Relaxed surfaces of CeCoGa (C2/m)

Miller indices refer to the conventional cell with roughly a = 11.1 Å, b = 4.4 Å, c = 4.6 Å, beta = 109.0°. A slab's termination, or an adsorbate's site, needn't be the most stable one. Unless it was free, the lattice is the bulk crystal's, which may come from another functional.

A (100) slab (6 Ce, 6 Co and 6 Ga atoms), relaxed in PBEsol:
18
Lattice="4.3569 0 0 0 4.6475 0 0 0 29.4531" pbc="T T F"
Ce 2.178 3.511 7.843
Ga 0 1.372 7.919
Co 2.178 1.752 9.02
Co 0 2.664 10.173
Ce 0 0.086 10.681
Ga 2.178 2.418 11.339
Ga 2.178 0.135 12.973
Ce 0 2.408 13.507
Co 0 4.496 14.098
Co 2.178 0.893 15.355
Ce 2.178 2.981 15.946
Ga 0 0.606 16.48
Ga 0 2.971 18.114
Ce 2.178 0.655 18.772
Co 2.178 2.725 19.28
Co 0 3.637 20.433
Ga 2.178 4.017 21.535
Ce 0 1.878 21.61

A (001) slab (8 Ce, 8 Co and 8 Ga atoms), relaxed in PBEsol:
24
Lattice="4.3569 0 0 2.1784 5.4758 0 0 0 31.8487" pbc="T T F"
Ce 4.357 2.753 7.83
Ga 2.178 0.565 8.351
Co 2.178 5.061 8.87
Co 4.357 3.862 9.673
Ga 2.178 2.841 10.134
Ce 4.357 0.643 10.696
Ce 4.357 3.875 12.257
Ga 2.178 1.755 12.869
Co 4.357 0.661 13.07
Ga 2.178 4.098 14.529
Co 4.357 5.249 14.472
Ce 4.357 1.957 15.197
Ce 4.357 5.303 16.652
Ga 2.178 3.162 17.32
Co 4.357 2.01 17.377
Co 2.178 1.123 18.778
Ga 4.357 0.029 18.98
Ce 4.357 3.385 19.592
Ce 2.178 1.141 21.153
Ga 2.178 4.419 21.715
Co 4.357 3.398 22.176
Co 2.178 2.199 22.979
Ga 4.357 1.219 23.498
Ce 4.357 4.507 24.019

A (20-1) slab (8 Ce, 8 Co and 8 Ga atoms), relaxed in PBEsol:
24
Lattice="4.3569 0 0 2.1784 5.9735 0 0 0 31.1071" pbc="T T F"
Ce 2.178 3.902 7.876
Ga 2.178 0.044 8.649
Co 2.178 2.469 9.394
Co 4.357 0.898 9.505
Ga 4.357 3.339 10.123
Ce 2.178 5.425 11.023
Ce 2.178 1.871 11.895
Ga 4.357 3.877 12.827
Co 2.178 0.337 13.389
Co 2.178 4.691 13.657
Ga 4.357 1.165 14.192
Ce 2.178 3.175 15.177
Ce 4.357 5.606 15.93
Ga 4.357 1.643 16.915
Co 4.357 4.09 17.45
Co 2.178 2.471 17.718
Ga 2.178 4.904 18.28
Ce 2.178 0.937 19.212
Ce 4.357 3.356 20.084
Ga 2.178 5.442 20.984
Co 4.357 1.909 21.602
Co 2.178 0.339 21.713
Ga 2.178 2.764 22.458
Ce 4.357 4.879 23.231

A (31-1) slab (10 Ce, 10 Co and 10 Ga atoms), relaxed in PBEsol:
30
Lattice="6.3583 0 0 -0.6538 6.3367 0 0 0 27.4153" pbc="T T F"
Co 6.016 2.08 8.206
Ga 1.186 4.012 8.267
Ce 3.726 5.69 8.351
Ce 1.175 0.737 8.463
Ga 3.67 2.445 8.675
Co 5.193 4.369 9.155
Co 1.128 5.273 10.396
Ga 3.26 0.814 10.878
Ce 5.873 2.471 10.955
Ce 2.557 3.898 11.238
Ga 5.175 5.588 11.275
Co 0.968 1.124 11.813
Co 3.249 2.058 13.007
Ga 4.771 3.926 13.504
Ce 0.994 5.66 13.596
Ce 4.71 0.677 13.819
Ga 0.934 2.411 13.912
Co 2.455 4.279 14.408
Co 4.736 5.212 15.602
Ga 0.53 0.749 16.141
Ce 3.147 2.439 16.177
Ce -0.169 3.866 16.46
Ga 2.444 5.523 16.537
Co 4.577 1.064 17.02
Co 0.512 1.967 18.26
Ga 2.035 3.891 18.74
Ce 4.529 5.599 18.952
Ce 1.978 0.647 19.065
Ga 4.519 2.324 19.148
Co -0.312 4.257 19.21
